Relaxed crystal structures

GeTe3 (Pmm2), relaxed in r2SCAN+rVV10:
{"group": "Pmm2", "cell": {"a": 4.214, "b": 6.203, "c": 4.598}, "sites": [["Ge", "1a", 0, 0, 0], ["Te", "1b", 0, 0.5, 0.0399], ["Te", "1c", 0.5, 0, 0.5905], ["Te", "1d", 0.5, 0.5, 0.5475]]}

K2Pd3Ge3 (P4/nmm), relaxed in r2SCAN+rVV10:
{"group": "P4/nmm", "origin": 2, "cell": {"a": 4.453, "c": 17.584}, "sites": [["Pd", "2a", 0.75, 0.25, 0], ["Pd", "4f", 0.75, 0.25, 0.2907], ["Ge", "2c", 0.25, 0.25, 0.0651], ["Ge", "2c", 0.25, 0.25, 0.2257], ["Ge", "2c", 0.25, 0.25, 0.6449], ["K", "2c", 0.25, 0.25, 0.8549], ["K", "2c", 0.25, 0.25, 0.4358]]}

KThIr3Ge3 (P4/nmm), relaxed in r2SCAN+rVV10:
{"group": "P4/nmm", "origin": 2, "cell": {"a": 4.181, "c": 18.527}, "sites": [["Ir", "2a", 0.75, 0.25, 0], ["Ir", "4f", 0.75, 0.25, 0.2755], ["Ge", "2c", 0.25, 0.25, 0.0729], ["Ge", "2c", 0.25, 0.25, 0.2089], ["Ge", "2c", 0.25, 0.25, 0.6501], ["Th", "2c", 0.25, 0.25, 0.8635], ["K", "2c", 0.25, 0.25, 0.4281]]}

CsThIr3Ge3 (P4/nmm), relaxed in r2SCAN+rVV10:
{"group": "P4/nmm", "origin": 2, "cell": {"a": 4.178, "c": 22.28}, "sites": [["Ir", "2a", 0.75, 0.25, 0], ["Ir", "4f", 0.75, 0.25, 0.2289], ["Ge", "2c", 0.25, 0.25, 0.0608], ["Ge", "2c", 0.25, 0.25, 0.1735], ["Ge", "2c", 0.25, 0.25, 0.7107], ["Th", "2c", 0.25, 0.25, 0.8868], ["Cs", "2c", 0.25, 0.25, 0.382]]}

RbThIr3Ge3 (P4/nmm), relaxed in r2SCAN+rVV10:
{"group": "P4/nmm", "origin": 2, "cell": {"a": 4.177, "c": 21.111}, "sites": [["Ir", "2a", 0.75, 0.25, 0], ["Ir", "4f", 0.75, 0.25, 0.2417], ["Ge", "2c", 0.25, 0.25, 0.0641], ["Ge", "2c", 0.25, 0.25, 0.1831], ["Ge", "2c", 0.25, 0.25, 0.6944], ["Th", "2c", 0.25, 0.25, 0.8805], ["Rb", "2c", 0.25, 0.25, 0.3931]]}

K2MgIr8Al5Ge2 (I4/mmm), relaxed in r2SCAN+rVV10:
{"group": "I4/mmm", "cell": {"a": 4.195, "c": 34.57}, "sites": [["Mg", "2a", 0, 0, 0], ["Al", "2b", 0, 0, 0.5], ["Ir", "8g", 0, 0.5, 0.045], ["Ir", "8g", 0, 0.5, 0.1315], ["Al", "4e", 0, 0, 0.0866], ["Al", "4e", 0, 0, 0.4095], ["Ge", "4e", 0, 0, 0.1716], ["K", "4e", 0, 0, 0.2885]]}

K2Ir8BeAl5Ge2 (I4/mmm), relaxed in r2SCAN+rVV10:
{"group": "I4/mmm", "cell": {"a": 4.151, "c": 34.521}, "sites": [["Be", "2a", 0, 0, 0], ["Al", "2b", 0, 0, 0.5], ["Ir", "8g", 0, 0.5, 0.0416], ["Ir", "8g", 0, 0.5, 0.1292], ["Al", "4e", 0, 0, 0.0843], ["Al", "4e", 0, 0, 0.4117], ["Ge", "4e", 0, 0, 0.1704], ["K", "4e", 0, 0, 0.289]]}

K2Ir8BeAl5Ge2 (I4/mmm), relaxed in r2SCAN:
{"group": "I4/mmm", "cell": {"a": 4.159, "c": 35.912}, "sites": [["Be", "2a", 0, 0, 0], ["Al", "2b", 0, 0, 0.5], ["Ir", "8g", 0, 0.5, 0.0401], ["Ir", "8g", 0, 0.5, 0.1245], ["Al", "4e", 0, 0, 0.0811], ["Al", "4e", 0, 0, 0.4149], ["Ge", "4e", 0, 0, 0.1638], ["K", "4e", 0, 0, 0.2954]]}

Rb2Sc5MgIr8Ge2 (I4/mmm), relaxed in r2SCAN+rVV10:
{"group": "I4/mmm", "cell": {"a": 4.406, "c": 35.474}, "sites": [["Mg", "2a", 0, 0, 0], ["Sc", "2b", 0, 0, 0.5], ["Ir", "8g", 0, 0.5, 0.0458], ["Ir", "8g", 0, 0.5, 0.1394], ["Sc", "4e", 0, 0, 0.0898], ["Sc", "4e", 0, 0, 0.4062], ["Ge", "4e", 0, 0, 0.1727], ["Rb", "4e", 0, 0, 0.2846]]}

Cs2Sc5MgIr8Ge2 (I4/mmm), relaxed in r2SCAN+rVV10:
{"group": "I4/mmm", "cell": {"a": 4.406, "c": 36.785}, "sites": [["Mg", "2a", 0, 0, 0], ["Sc", "2b", 0, 0, 0.5], ["Ir", "8g", 0, 0.5, 0.0442], ["Ir", "8g", 0, 0.5, 0.1344], ["Sc", "4e", 0, 0, 0.0865], ["Sc", "4e", 0, 0, 0.4095], ["Ge", "4e", 0, 0, 0.1663], ["Cs", "4e", 0, 0, 0.2863]]}

Cs2Sc3MgIr8Al2Ge2 (I4/mmm), relaxed in r2SCAN+rVV10:
{"group": "I4/mmm", "cell": {"a": 4.322, "c": 36.824}, "sites": [["Mg", "2a", 0, 0, 0], ["Sc", "2b", 0, 0, 0.5], ["Ir", "8g", 0, 0.5, 0.0445], ["Ir", "8g", 0, 0.5, 0.1302], ["Sc", "4e", 0, 0, 0.0852], ["Al", "4e", 0, 0, 0.4112], ["Ge", "4e", 0, 0, 0.1637], ["Cs", "4e", 0, 0, 0.2873]]}

Cs2Sc3MgIr8Al2Ge2 (I4/mmm), relaxed in r2SCAN+rVV10:
{"group": "I4/mmm", "cell": {"a": 4.344, "c": 36.315}, "sites": [["Sc", "2a", 0, 0, 0], ["Mg", "2b", 0, 0, 0.5], ["Ir", "8g", 0, 0.5, 0.045], ["Ir", "8g", 0, 0.5, 0.131], ["Al", "4e", 0, 0, 0.085], ["Sc", "4e", 0, 0, 0.4114], ["Ge", "4e", 0, 0, 0.1643], ["Cs", "4e", 0, 0, 0.2869]]}

Cs2MgIr8Al5Ge2 (I4/mmm), relaxed in r2SCAN+rVV10:
{"group": "I4/mmm", "cell": {"a": 4.196, "c": 36.605}, "sites": [["Mg", "2a", 0, 0, 0], ["Al", "2b", 0, 0, 0.5], ["Ir", "8g", 0, 0.5, 0.0425], ["Ir", "8g", 0, 0.5, 0.1242], ["Al", "4e", 0, 0, 0.0817], ["Al", "4e", 0, 0, 0.4145], ["Ge", "4e", 0, 0, 0.1613], ["Cs", "4e", 0, 0, 0.2886]]}

Cs2Ir8BeAl5Ge2 (I4/mmm), relaxed in r2SCAN+rVV10:
{"group": "I4/mmm", "cell": {"a": 4.151, "c": 36.643}, "sites": [["Be", "2a", 0, 0, 0], ["Al", "2b", 0, 0, 0.5], ["Ir", "8g", 0, 0.5, 0.0392], ["Ir", "8g", 0, 0.5, 0.1218], ["Al", "4e", 0, 0, 0.0793], ["Al", "4e", 0, 0, 0.4168], ["Ge", "4e", 0, 0, 0.1599], ["Cs", "4e", 0, 0, 0.2894]]}

Cs2Ru8Ir4Al7Ge3Si2 (I4/mmm), relaxed in r2SCAN+rVV10:
{"group": "I4/mmm", "cell": {"a": 4.166, "c": 48.427}, "sites": [["Ge", "2a", 0, 0, 0], ["Al", "2b", 0, 0, 0.5], ["Ru", "8g", 0, 0.5, 0.0309], ["Al", "4e", 0, 0, 0.0615], ["Si", "4e", 0, 0, 0.4384], ["Ru", "8g", 0, 0.5, 0.0907], ["Al", "4e", 0, 0, 0.1209], ["Al", "4e", 0, 0, 0.376], ["Ir", "8g", 0, 0.5, 0.1536], ["Ge", "4e", 0, 0, 0.1819], ["Cs", "4e", 0, 0, 0.2798]]}

Cs2Ru8Ir4Al7Ge3Si2 (I4/mmm), relaxed in r2SCAN:
{"group": "I4/mmm", "cell": {"a": 4.177, "c": 54.919}, "sites": [["Ge", "2a", 0, 0, 0], ["Al", "2b", 0, 0, 0.5], ["Ru", "8g", 0, 0.5, 0.0273], ["Al", "4e", 0, 0, 0.0542], ["Si", "4e", 0, 0, 0.4457], ["Ru", "8g", 0, 0.5, 0.0801], ["Al", "4e", 0, 0, 0.1066], ["Al", "4e", 0, 0, 0.3906], ["Ir", "8g", 0, 0.5, 0.1356], ["Ge", "4e", 0, 0, 0.1601], ["Cs", "4e", 0, 0, 0.3027]]}

Cs2Ru8Ir4Al7Ge3Si2 (I4/mmm), relaxed in r2SCAN+rVV10:
{"group": "I4/mmm", "cell": {"a": 4.166, "c": 53.096}, "sites": [["Ge", "2a", 0, 0, 0], ["Al", "2b", 0, 0, 0.5], ["Ru", "8g", 0, 0.5, 0.0281], ["Al", "4e", 0, 0, 0.056], ["Si", "4e", 0, 0, 0.4439], ["Ru", "8g", 0, 0.5, 0.0827], ["Al", "4e", 0, 0, 0.1102], ["Al", "4e", 0, 0, 0.387], ["Ir", "8g", 0, 0.5, 0.14], ["Ge", "4e", 0, 0, 0.1655], ["Cs", "4e", 0, 0, 0.2968]]}

Cs2Ru8Ir4Al7Ge3Si2 (P4mm), relaxed in r2SCAN+rVV10:
{"group": "P4mm", "cell": {"a": 4.17, "c": 26.008}, "sites": [["Ir", "2c", 0.5, 0, 0], ["Ge", "1a", 0, 0, 0.0486], ["Cs", "1b", 0.5, 0.5, 0.1348], ["Ge", "1a", 0, 0, 0.2251], ["Ru", "2c", 0.5, 0, 0.2743], ["Si", "1b", 0.5, 0.5, 0.3259], ["Al", "1a", 0, 0, 0.3322], ["Ru", "2c", 0.5, 0, 0.3849], ["Al", "1a", 0, 0, 0.443], ["Al", "1b", 0.5, 0.5, 0.4433], ["Ru", "2c", 0.5, 0, 0.5001], ["Al", "1a", 0, 0, 0.5581], ["Al", "1b", 0.5, 0.5, 0.5577], ["Ru", "2c", 0.5, 0, 0.6154], ["Al", "1b", 0.5, 0.5, 0.6695], ["Al", "1a", 0, 0, 0.6752], ["Ir", "2c", 0.5, 0, 0.7326], ["Si", "1b", 0.5, 0.5, 0.7754], ["Cs", "1a", 0, 0, 0.8654], ["Ge", "1b", 0.5, 0.5, 0.9514]]}
